Relaxed structures: CoMn on amorphous Al2O3

The learned potential PET-MAD made the oxide and the electrode by melting and quenching. DFT then relaxed the atoms toward forces of 0.1 eV/Å.

A periodic stack of oxide and electrode (Al58Co53Mn52O87), relaxed in r2SCAN:
250
Lattice="10.5 0 0 0 10.5 0 0 0 26.6582" pbc="T T T"
O 7.41 2.883 0.058
O 8.443 5.438 0.07
O 7.725 0.16 0.389
Al 4.414 4.826 0.43
O 4.754 3.019 0.644
Al 7.22 6.669 0.629
O 5.432 6.214 0.67
O 2.669 5.043 0.795
O 4.115 0.341 0.934
O 3.333 8.128 0.899
Al 1.717 7.138 1.03
Al 2.477 9.769 1.121
O 0.198 5.934 1.232
Al 0.251 1.732 1.349
Al 6.36 2.875 1.48
O 6.551 8.23 1.563
O 1.029 8.749 1.604
O 1.153 3.15 1.666
Al 4.836 7.708 1.794
O 1.672 0.733 1.854
Al 8.024 0.395 2.142
O 6.435 1.259 2.346
Al 1.623 4.757 2.332
O 7.957 6.374 2.316
O 9.407 1.498 2.449
O 8.789 9.338 2.438
Al 4.872 0.425 2.519
O 6.241 4.212 2.514
Al 9.645 5.91 2.696
O 2.144 6.457 2.674
Al 2.281 2.134 2.917
Al 7.741 8.031 2.933
Al 0.01 8.889 3.011
O 4.658 9.246 2.965
O 2.908 3.798 3.233
O 4.707 6.688 3.332
O 3.822 1.367 3.549
O 0.153 4.763 3.587
Al 6.002 5.439 3.694
O 9.772 7.392 3.65
Al 9.941 1.179 4.166
O 1.051 1.933 4.179
Al 2.898 6.943 4.183
O 6.781 8.072 4.446
O 1.544 8.168 4.432
O 10.383 9.963 4.386
O 8.181 0.639 4.519
Al 5.156 8.765 4.606
Al 3.485 4.162 4.83
O 7.357 5.509 4.903
O 5.108 4.653 5.048
O 2.379 5.482 5.193
Al 4.206 1.272 5.341
Al 0.675 4.818 5.293
O 5.402 10.374 5.296
Al 0.021 7.701 5.394
O 3.754 8.092 5.416
O 5.817 2.249 5.578
Al 6.861 0.86 5.685
O 3.14 2.731 5.803
Al 6.628 3.892 5.841
Al 7.51 7.09 5.843
Al 2.295 9.098 5.827
O 2.659 0.32 5.86
Al 1.513 1.787 5.931
O 8.904 8.308 5.874
Al 9.136 10.052 5.854
O 10.2 1.071 6.143
O 10.314 6.088 6.058
O 8.197 3.132 6.321
O 0.579 3.382 6.302
O 0.901 8.589 6.769
O 7.764 0.025 6.948
Al 9.658 2.496 7.096
Co 5.593 5.297 7.566
Co 3.389 3.401 7.686
Co 9.206 6.091 7.651
Mn 7.908 4.082 8.216
Co 7.091 6.826 8.174
Co 6.376 9.065 8.215
Co 5.508 3.091 8.447
Co 4.536 7.277 8.446
Mn 0.255 7.783 8.426
Co 2.489 5.929 8.675
Co 8.128 0.246 8.898
Mn 0.09 4.237 8.928
Co 3.671 1.581 9.059
Co 5.854 0.859 9.228
Co 1.315 1.767 9.158
Co 8.47 8.469 9.314
Co 4.338 9.455 9.339
Co 4.382 4.987 9.514
Co 0.089 10.114 9.645
Mn 9.566 2.041 9.735
Mn 2.444 3.757 9.789
Mn 2.149 8.22 9.8
Mn 8.796 6.175 9.964
Co 7.325 2.328 10.094
Mn 6.647 4.72 10.117
Co 2.387 0.043 10.235
Mn 5.993 6.997 10.38
Mn 0.915 5.893 10.482
Co 4.856 2.964 10.696
Mn 6.44 9.493 10.688
Co 10.307 7.952 10.883
Co 8.822 4.085 11.048
Mn 3.465 6.582 10.974
Co 4.514 0.657 11.168
Mn 9.028 10.061 11.421
Co 2.621 2.043 11.541
Mn 0.522 3.437 11.524
Co 0.548 1.022 11.64
Mn 7.997 7.838 11.728
Mn 3.953 8.952 11.713
Mn 6.845 0.816 12.122
Mn 2.789 4.494 12.123
Mn 1.344 9.357 12.074
Co 6.841 3.311 12.168
Mn 8.89 2.059 12.314
Mn 5.137 4.977 12.295
Co 7.343 5.614 12.308
Co 9.794 6.082 12.296
Mn 1.583 7.023 12.647
Co 5.686 7.565 12.771
Mn 4.796 2.249 13
Co 2.825 0.646 13.373
Mn 9.898 8.453 13.427
Mn 8.896 4.269 13.643
Co 4.968 10.213 13.571
Mn 0.868 4.904 13.688
Co 3.791 6.535 13.668
Co 7.156 9.23 13.685
Co 3.005 8.694 13.849
Co 8.934 0.221 13.934
Mn 0.243 2.151 13.891
Mn 2.493 2.903 14.043
Mn 8.085 6.908 14.128
Mn 6.449 3.65 14.483
Mn 0.82 10.271 14.47
Mn 4.127 4.329 14.565
Mn 6.574 1.09 14.655
Co 6.026 5.991 14.683
Mn 8.567 2.32 15.098
Mn 5.074 8.29 15.143
Mn 10.015 6.241 15.378
Mn 1.397 7.959 15.365
Mn 4.457 1.818 15.602
Co 3.201 10.107 15.617
Co 1.862 1.563 15.823
Mn 2.029 5.646 15.763
Co 9.741 8.83 15.901
Mn 0.306 3.599 15.969
Mn 7.286 8.231 16.049
Co 7.978 4.777 16.07
Co 10.158 0.952 16.256
Co 4.308 6.164 16.267
Mn 7.883 0.004 16.389
Co 5.446 4.128 16.714
Mn 2.933 3.622 16.754
Co 3.313 8.109 16.871
Mn 5.38 10.1 16.919
Co 6.695 2.25 16.958
Co 6.484 6.21 16.993
Co 1.357 9.925 17.053
Co 8.859 3.129 17.294
Mn 8.852 6.879 17.502
Mn 3.161 1.129 17.794
Mn 0.939 7.584 17.875
Co 9.679 9.761 17.937
Co 0.52 4.898 17.968
Mn 0.438 2.018 18.275
Mn 2.989 5.833 18.29
Co 8.358 1.183 18.398
Co 4.568 2.865 18.469
Co 7.541 8.952 18.506
Mn 5.307 7.571 18.633
Mn 3.294 9.409 18.802
Co 2.16 3.569 18.915
Mn 6.013 0.641 19.104
O 9.259 5.845 19.122
Al 8.584 4.191 19.379
O 10.02 0.64 19.849
Al 0.716 9.86 20.128
O 0.562 8.06 20.292
O 2.435 10.463 20.251
Al 3.268 1.631 20.433
Al 9.55 6.994 20.445
O 8.252 8.289 20.381
O 7.27 1.742 20.458
O 7.211 4.459 20.511
O 4.666 2.934 20.644
O 9.6 3.272 20.682
Al 8.983 1.638 20.839
O 5.745 7.158 20.856
O 2.214 3.131 21.008
O 0.515 5.771 21.04
Al 0.652 4.008 21.105
Al 6.324 3.098 21.258
Al 1.697 7.031 21.424
O 3.121 5.761 21.505
O 3.116 8.201 21.486
Al 6.927 8.441 21.537
Al 3.682 4.099 21.598
Al 6.967 5.844 21.705
O 8.749 6.122 21.819
Al 4.336 6.979 21.986
O 0.873 10.048 21.977
O 3.618 0.869 22.145
Al 2.677 9.837 22.091
O 6.414 9.943 22.117
O 5.572 4.793 22.255
O 8.926 0.888 22.44
O 6.2 2.13 22.853
O 0.33 4.168 22.861
Al 10.106 5.83 22.934
Al 7.225 0.665 22.995
O 6.952 7.341 22.952
O 0.838 7.198 23.084
Al 10.394 0.271 23.185
Al 4.489 1.833 23.317
O 3.82 3.449 23.255
O 4.555 6.678 23.74
O 2.751 9.154 23.801
O 0.646 1.681 23.974
Al 4.821 4.866 23.997
Al 10.404 3.287 24.28
O 9.314 5.59 24.489
Al 6.172 7.206 24.528
Al 1.206 8.289 24.47
O 0.176 9.763 24.596
O 7.57 0.303 24.688
O 8.723 2.937 24.682
O 6.408 5.215 24.819
O 4.42 0.974 24.875
Al 3.842 9.731 25.053
O 5.397 8.936 25.211
Al 7.908 4.411 25.391
O 3.809 4.557 25.433
Al 1.066 0.768 25.471
O 0.603 4.257 25.62
O 7.425 7.742 25.792
Al 8.304 1.529 25.9
O 1.013 7.176 25.883
Al 7.022 9.497 25.88
O 2.313 2.187 26.028
O 2.313 10.082 26.026
Al 2.222 3.958 26.1
Al 10.178 5.812 26.093
O 10.132 1.32 26.429
Al 3.939 1.68 26.457

A periodic stack of oxide and electrode (Al58Co53Mn52O87), relaxed in r2SCAN:
250
Lattice="10.5 0 0 0 10.5 0 0 0 25.8308" pbc="T T T"
O 7.614 8.354 0.038
Al 9.93 3.292 0.432
O 1.855 5.766 0.491
O 6.949 5.665 0.624
Al 0.252 6.278 0.66
O 4.337 1.563 1.053
O 9.153 1.798 1.115
O 1.181 3.096 1.119
O 4.083 4.449 1.198
O 2.529 9.47 1.245
Al 5.008 10.254 1.237
O 6.767 0.102 1.29
O 6.563 3.155 1.264
O 9.864 4.892 1.345
Al 9.987 0.274 1.547
Al 7.449 1.679 1.548
O 5.586 8.457 1.68
Al 7.362 8.935 1.734
O 0.3 7.653 1.831
Al 4.899 3.026 1.874
Al 2.731 5.336 1.905
O 0.887 0.873 2.337
Al 1.897 8.226 2.297
Al 7.092 5.84 2.363
O 9.006 9.574 2.42
O 3.11 6.997 2.486
O 7.891 7.4 2.624
Al 2.574 0.241 2.696
Al 1.286 2.687 2.848
Al 4.759 7.485 2.886
O 4.343 10.396 2.882
Al 9.661 4.684 3.092
O 7.936 4.566 3.217
O 5.556 5.952 3.2
Al 9.526 7.876 3.151
O 7.554 1.783 3.267
O 2.051 4.43 3.266
O 5.408 3.315 3.522
O 2.68 1.826 3.551
O 10.241 3.156 3.692
O 1.821 9.362 3.654
O 10.026 6.198 3.8
Al 7.124 3.3 4.168
O 4.783 8.352 4.392
Al 5.145 10.086 4.422
Al 4.955 4.736 4.532
Al 8.067 0.788 4.619
O 6.825 10.149 4.737
O 10.169 8.394 4.805
Al 0.603 9.887 4.837
O 9.836 0.66 4.858
O 3.66 5.911 4.994
Al 2.3 4.652 5.064
Al 2.922 1.945 5.31
Al 10.068 2.435 5.43
O 3.773 3.538 5.369
O 4.09 0.542 5.466
O 8.165 2.474 5.459
O 6.485 4.521 5.472
Al 10.245 6.705 5.485
O 1.389 2.982 5.555
Al 4.269 7.38 5.752
O 1.122 5.702 5.915
O 1.616 0.251 6.006
O 8.721 6.387 6.218
O 5.752 6.925 6.542
O 3.181 8.467 6.534
Al 7.132 5.782 6.641
Al 3.196 10.221 6.788
Co 4.796 3.073 7.003
Mn 7.505 2.926 7.354
Mn 0.874 3.653 7.431
Mn 0.307 0.549 7.57
Co 2.175 5.8 7.591
Co 8.795 7.315 7.98
Mn 4.957 5.726 8.131
Co 6.621 8.298 8.114
Co 6.073 0.912 8.21
Co 3.172 3.901 8.338
Co 9.583 2.437 8.381
Co 3.146 7.745 8.378
Co 8.258 10.347 8.356
Co 3.738 1.525 8.53
Mn 9.332 4.821 8.744
Mn 4.475 9.74 9.015
Co 7.137 5.866 9.102
Mn 1.998 9.953 9.063
Mn 0.838 6.911 9.227
Mn 10.157 8.987 9.17
Mn 1.449 2.124 9.34
Mn 5.654 3.314 9.254
Co 1.276 4.59 9.791
Co 3.305 5.956 9.805
Co 9.87 0.842 9.94
Mn 7.692 1.818 9.99
Mn 5.404 7.53 10.108
Mn 6.74 9.856 10.081
Mn 8.063 7.818 10.232
Co 5.259 1.216 10.499
Mn 3.355 3.366 10.663
Co 2.73 8.261 10.663
Mn 3.06 0.652 10.753
Mn 7.494 4.286 10.837
Mn 9.581 5.954 10.949
Mn 10.039 3.279 10.994
Mn 5.257 5.133 10.975
Co 0.899 10.032 11.142
Co 4.584 9.466 11.377
Mn 9.011 9.614 11.417
Mn 0.42 7.868 11.632
Mn 1.993 5.979 11.666
Co 1.277 1.797 11.805
Co 7.058 6.48 11.905
Co 7.214 0.653 12.06
Mn 5.699 2.761 12.184
Mn 4.35 7.154 12.296
Co 9.749 1.046 12.44
Mn 6.586 8.779 12.387
Co 1.688 3.881 12.548
Mn 8.089 2.72 12.626
Mn 2.631 9.957 12.815
Mn 3.453 2.099 12.852
Co 8.712 4.95 12.856
Mn 3.849 4.609 13.029
Co 5.163 0.409 13.101
Mn 8.921 7.636 13.138
Co 0.214 5.796 13.236
Mn 6.329 4.885 13.464
Co 2.075 7.651 13.51
Co 10.292 3.295 13.562
Co 0.215 9.437 13.561
Mn 8.291 10.024 13.891
Mn 1.21 1.151 14.185
Mn 4.232 8.841 14.291
Co 6.738 1.562 14.434
Mn 6.498 7.503 14.467
Co 2.038 5.473 14.588
Co 9.125 1.578 14.693
Mn 4.377 6.242 14.655
Co 3.773 0.865 14.949
Mn 7.957 3.675 14.944
Mn 8.319 6.135 14.957
Co 0.279 7.367 14.986
Mn 2.594 3.185 15.06
Mn 5.09 3.271 15.18
Co 2.047 9.456 15.206
Co 6.184 9.838 15.23
Mn 10.382 4.785 15.561
Co 8.727 8.461 15.699
Co 10.339 10.231 15.819
Mn 0.292 2.586 15.865
Mn 2.768 7.292 15.969
Co 6.102 5.441 16.058
Mn 8.082 0.261 16.363
Co 5.065 7.793 16.501
Co 3.792 4.969 16.607
Co 5.964 1.496 16.674
Mn 4.428 10.166 16.844
Mn 1.967 0.816 16.876
Co 8.068 2.579 17.012
Co 8.099 4.854 17.127
Co 1.325 5.896 17.114
Co 9.608 6.551 17.053
Mn 0.668 8.355 17.093
Mn 7.252 7.234 17.238
Co 3.941 2.398 17.345
Co 1.932 3.692 17.297
Co 9.944 1.396 17.547
Co 5.955 3.793 17.633
Co 6.637 9.572 17.671
Mn 2.8 8.882 17.771
Co 9.041 9.014 17.915
Mn 10.227 4.004 18.072
Co 0.51 10.226 18.537
O 2.862 3.312 19.016
O 3.446 8.339 19.4
Al 1.736 1.998 19.463
Al 8.085 4.207 19.473
O 6.364 4.528 19.499
Al 2.209 4.968 19.517
O 6.592 9.98 19.661
O 0.254 3.059 19.815
O 9.252 8.13 19.793
Al 4.965 9.106 19.787
O 8.186 2.461 19.906
O 1.292 6.585 19.915
O 5.967 7.501 19.857
Al 7.537 8.412 19.911
Al 5.437 5.834 20.124
O 0.531 0.616 20.234
O 3.723 5.638 20.168
Al 7.066 1.112 20.262
O 9.312 5.185 20.515
Al 10.146 6.819 20.487
Al 9.656 1.703 20.642
Al 2.576 7.563 20.668
O 2.695 1.478 20.97
O 5.756 1.777 21.074
O 8.494 0.404 21.188
O 1.734 4.519 21.327
O 4.491 9.695 21.347
O 1.639 8.884 21.391
Al 1.696 0.124 21.472
Al 0.035 4.138 21.47
Al 4.203 1.951 21.736
O 7.52 8.334 21.713
O 6.011 5.712 21.859
O 10.075 2.556 22.105
Al 3.183 5.122 22.119
O 3.28 6.965 22.135
O 4.327 3.69 22.166
O 10.374 7.144 22.28
Al 8.23 9.765 22.477
Al 6.481 7.241 22.574
Al 5.97 4.131 22.711
O 7.423 3.124 22.841
Al 0.748 8.644 22.927
O 0.831 0.017 22.997
Al 5.06 9.901 22.953
O 9.83 4.753 23.097
O 6.75 10.393 23.212
O 4.235 0.998 23.266
O 5.232 8.154 23.445
Al 9.346 6.346 23.529
O 9.422 9.025 23.531
Al 9.213 3.129 23.572
Al 7.177 1.532 23.653
O 3.055 5.442 23.881
O 7.562 6.656 23.863
Al 3.597 7.205 23.894
O 8.874 1.245 23.955
O 2.21 8.452 24.219
Al 0.064 0.778 24.404
O 5.69 4.53 24.429
O 0.264 2.658 24.706
O 3.435 3.056 24.925
Al 4.488 1.559 24.996
O 6.191 2.028 24.95
O 9.968 7.008 25.099
O 1.836 0.804 25.196
O 8.562 3.733 25.185
Al 4.047 4.838 25.19
Al 9.204 8.636 25.215
O 4.644 6.691 25.348
O 4.401 10.143 25.333
Al 6.443 6.991 25.377
Al 2.65 9.766 25.352
Al 1.888 2.536 25.452
Al 6.895 3.999 25.595
O 10.133 10.036 25.77

A periodic stack of oxide and electrode (Al58Co53Mn52O87), relaxed in r2SCAN:
250
Lattice="10.5 0 0 0 10.5 0 0 0 26.0557" pbc="T T T"
Al 0.274 0.7 0.086
O 6.07 3.709 0.272
O 8.855 4.815 0.367
Al 2.662 6.23 0.372
O 3.904 1.598 0.481
Al 5.642 2.028 0.46
O 3.412 4.54 0.501
O 6.154 6.201 0.487
Al 3.42 10.347 0.779
Al 2.787 2.917 0.878
O 1.638 10.165 0.895
O 0.972 6.295 0.99
Al 7.223 4.934 1.063
Al 1.033 8.325 1.06
Al 5.572 7.817 1.175
O 9.739 8.503 1.294
Al 10.001 5.555 1.495
O 3.926 7.001 1.492
O 10.103 1.437 1.638
O 4.804 9.642 1.667
O 6.049 1.572 2.084
O 8.724 6.45 2.313
O 7.985 10.052 2.411
O 2.281 2.687 2.528
Al 0.494 2.619 2.617
O 0.139 4.335 2.553
O 6.596 7.884 2.571
O 1.88 8.131 2.638
Al 6.21 10.32 2.558
O 7.117 4.411 2.708
Al 8.515 8.303 2.777
Al 9.143 0.801 3.06
Al 3.193 6.92 3.119
Al 6.399 2.889 3.26
O 2.587 5.326 3.526
O 7.858 1.969 3.767
Al 7.859 5.761 3.77
O 10.023 9.579 3.918
O 10.418 1.753 4.022
O 4.769 3.209 3.959
Al 2.935 3.584 3.969
Al 0.978 8.563 4.047
Al 0.598 5.182 4.177
O 5.959 9.764 4.156
Al 6.051 7.88 4.329
O 4.201 7.638 4.378
O 8.167 7.632 4.42
O 9.274 5.04 4.54
O 6.272 6.06 4.637
O 0.708 6.932 4.664
O 1.336 3.739 4.924
O 3.031 1.903 5.234
O 2.126 9.25 5.165
Al 7.771 2.067 5.544
Al 0.489 2.33 5.633
Al 4.649 2.561 5.712
O 7.25 3.812 5.721
Al 9.743 10.003 5.694
O 8.165 0.245 5.77
O 6.041 1.52 5.773
Al 6.206 10.238 5.817
Al 2.616 0.303 5.922
Al 3.491 8.259 5.896
O 0.655 0.544 6.069
O 6.537 8.443 6.121
O 4.299 9.91 6.122
Al 8.915 4.569 6.204
Al 6.131 5.132 6.155
Al 8.145 7.689 6.206
O 9.352 2.741 6.257
O 4.617 4.202 6.377
O 9.8 8.367 6.419
Al 0.624 7.043 6.516
O 10.403 5.462 6.701
O 7.787 6.017 6.777
O 2.405 7.112 6.757
Mn 2.608 2.264 7.815
Co 5.391 8.679 7.801
Co 4.022 0.247 7.963
Mn 3.912 6.378 7.97
Mn 0.854 0.451 8.081
Mn 8.837 1.871 8.135
Co 4.473 3.58 8.288
Co 6.617 0.622 8.403
Mn 6.891 6.675 8.495
Co 0.404 2.979 8.582
Co 0.185 5.267 8.558
Mn 8.421 4.425 8.945
Co 1.633 7.179 8.896
Co 8.969 10.183 8.959
Co 3.274 8.674 9.088
Co 6.553 2.863 9.284
Co 2.53 4.594 9.265
Mn 9.462 7.447 9.362
Co 7.198 8.831 9.431
Co 5.424 5.221 9.453
Co 0.594 9.076 9.735
Mn 2.446 0.148 9.894
Co 5.163 9.977 9.874
Mn 4.588 1.737 10.038
Mn 5.072 7.601 10.12
Mn 10.462 1.065 10.251
Mn 2.18 2.431 10.254
Co 8.698 2.584 10.51
Co 0.148 3.833 10.633
Mn 7.229 0.569 10.656
Mn 0.973 5.986 10.745
Co 9.153 5.499 10.938
Co 3.385 6.033 10.914
Co 7.666 7.209 11.036
Co 4.514 3.895 11.124
Mn 7.024 4.451 11.076
Mn 8.935 9.445 11.321
Mn 2.054 8.097 11.353
Co 3.77 9.684 11.547
Mn 5.672 6.091 11.835
Co 6.301 8.9 11.856
Mn 2.265 4.156 11.953
Mn 1.041 10.198 12.011
Mn 6.683 2.387 12.121
Mn 10.074 7.449 12.244
Co 5.171 0.668 12.324
Co 0.602 2.426 12.314
Mn 2.832 1.424 12.41
Mn 9.21 1.182 12.6
Co 8.752 3.627 12.616
Mn 3.883 7.712 12.796
Co 0.066 4.877 13.03
Co 8.037 5.953 13.039
Co 4.458 2.927 13.124
Co 7.321 0.015 13.291
Co 1.788 6.303 13.28
Mn 4.031 5.306 13.456
Co 8.043 8.219 13.513
Co 6.334 4.339 13.721
Co 9.813 9.569 13.729
Co 3.03 9.987 13.799
Co 1.375 8.421 13.971
Mn 5.278 9.442 14.009
Co 0.927 0.854 14.129
Mn 5.992 7.143 14.05
Mn 2.023 3.388 14.23
Mn 7.71 2.302 14.378
Co 10.129 2.805 14.471
Mn 10.018 6.739 14.626
Mn 5.561 1.414 14.697
Mn 8.559 4.609 14.945
Co 9.158 0.653 15.192
Mn 3.572 7.897 15.221
Mn 3.038 1.472 15.288
Co 4.357 3.535 15.36
Mn 2.834 5.452 15.606
Mn 7.243 9.594 15.639
Mn 5.338 5.722 15.684
Mn 0.474 4.742 15.775
Mn 7.772 6.907 15.757
Mn 9.667 8.729 15.912
Mn 1.722 9.864 15.865
Co 6.536 3.696 16.129
Co 4.468 10.219 16.17
Mn 1.403 7.323 16.35
Mn 0.496 1.591 16.56
Mn 5.603 8.115 16.629
Mn 8.906 2.76 16.731
Mn 7.016 1.392 16.774
Mn 2.409 3.326 17.099
Co 9.932 6.523 17.341
Mn 4.647 1.882 17.439
Co 8.292 5.046 17.384
Co 3.881 6.571 17.432
Co 8.774 10.48 17.378
Co 4.589 4.387 17.514
Co 2.428 0.862 17.588
Mn 3.222 8.894 17.648
Co 7.914 8.277 17.722
Co 6.417 6.1 17.783
Mn 0.415 9.229 17.821
Co 1.809 5.605 17.909
Co 6.133 10.118 18.006
Mn 10.376 4.071 18.243
Co 6.825 3.38 18.336
Al 10.141 1.151 19.113
O 6.514 7.36 19.459
O 3.24 8.834 19.515
O 10.312 2.826 19.707
O 0.399 9.898 19.655
O 1.769 5.377 19.751
Al 4.798 7.977 19.803
O 5.861 3.546 19.967
Al 5.918 5.323 19.963
Al 0.321 6.394 20.062
O 4.386 6.198 20.333
O 9.419 7.504 20.317
O 9.005 0.595 20.384
Al 1.852 9.327 20.403
Al 7.728 7.267 20.72
Al 3.097 4.933 20.821
O 1.381 7.688 20.837
Al 9.412 9.377 20.764
O 6.679 1.058 21.01
O 5.145 9.258 21.016
Al 0.383 3.377 21.234
O 2.136 3.389 21.298
Al 5.731 2.491 21.394
O 7.029 5.783 21.401
O 10.395 5.13 21.493
O 7.805 8.829 21.481
O 2.277 10.45 21.675
Al 8.33 1.6 21.754
O 4.444 3.977 21.899
Al 6.624 10.033 21.915
O 4.397 1.427 22.134
O 10.131 2.058 22.215
O 10.366 9.619 22.232
Al 4.022 10.081 22.188
O 7.251 3.094 22.305
O 2.784 5.812 22.391
Al 2.022 7.337 22.371
Al 3.207 2.643 22.5
Al 0.802 0.61 22.756
Al 7.111 4.757 22.843
O 3.17 8.492 22.995
O 7.953 0.442 23.09
Al 10.238 5.71 23.138
Al 4.063 5.078 23.329
O 5.515 9.802 23.302
O 1.891 1.834 23.399
O 0.582 7.228 23.37
O 8.604 5.222 23.664
Al 10.295 8.837 23.804
O 5.732 5.019 23.959
O 3.224 3.711 24.083
O 0.417 4.479 24.293
Al 1.585 3.168 24.456
O 0.596 10.35 24.453
O 9.021 8.104 24.646
Al 8.099 1.069 24.694
Al 3.363 8.135 24.664
O 8.935 2.506 24.887
Al 9.257 4.118 24.892
O 3.849 6.371 24.879
Al 5.769 9.887 24.984
O 6.407 0.993 25.348
O 4.076 9.552 25.369
Al 5.058 5.095 25.687
O 2.048 7.875 25.723
O 9 0.087 25.823
O 1.328 2.427 26.019
O 6.693 8.791 26.029
Al 8.527 8.923 26.05
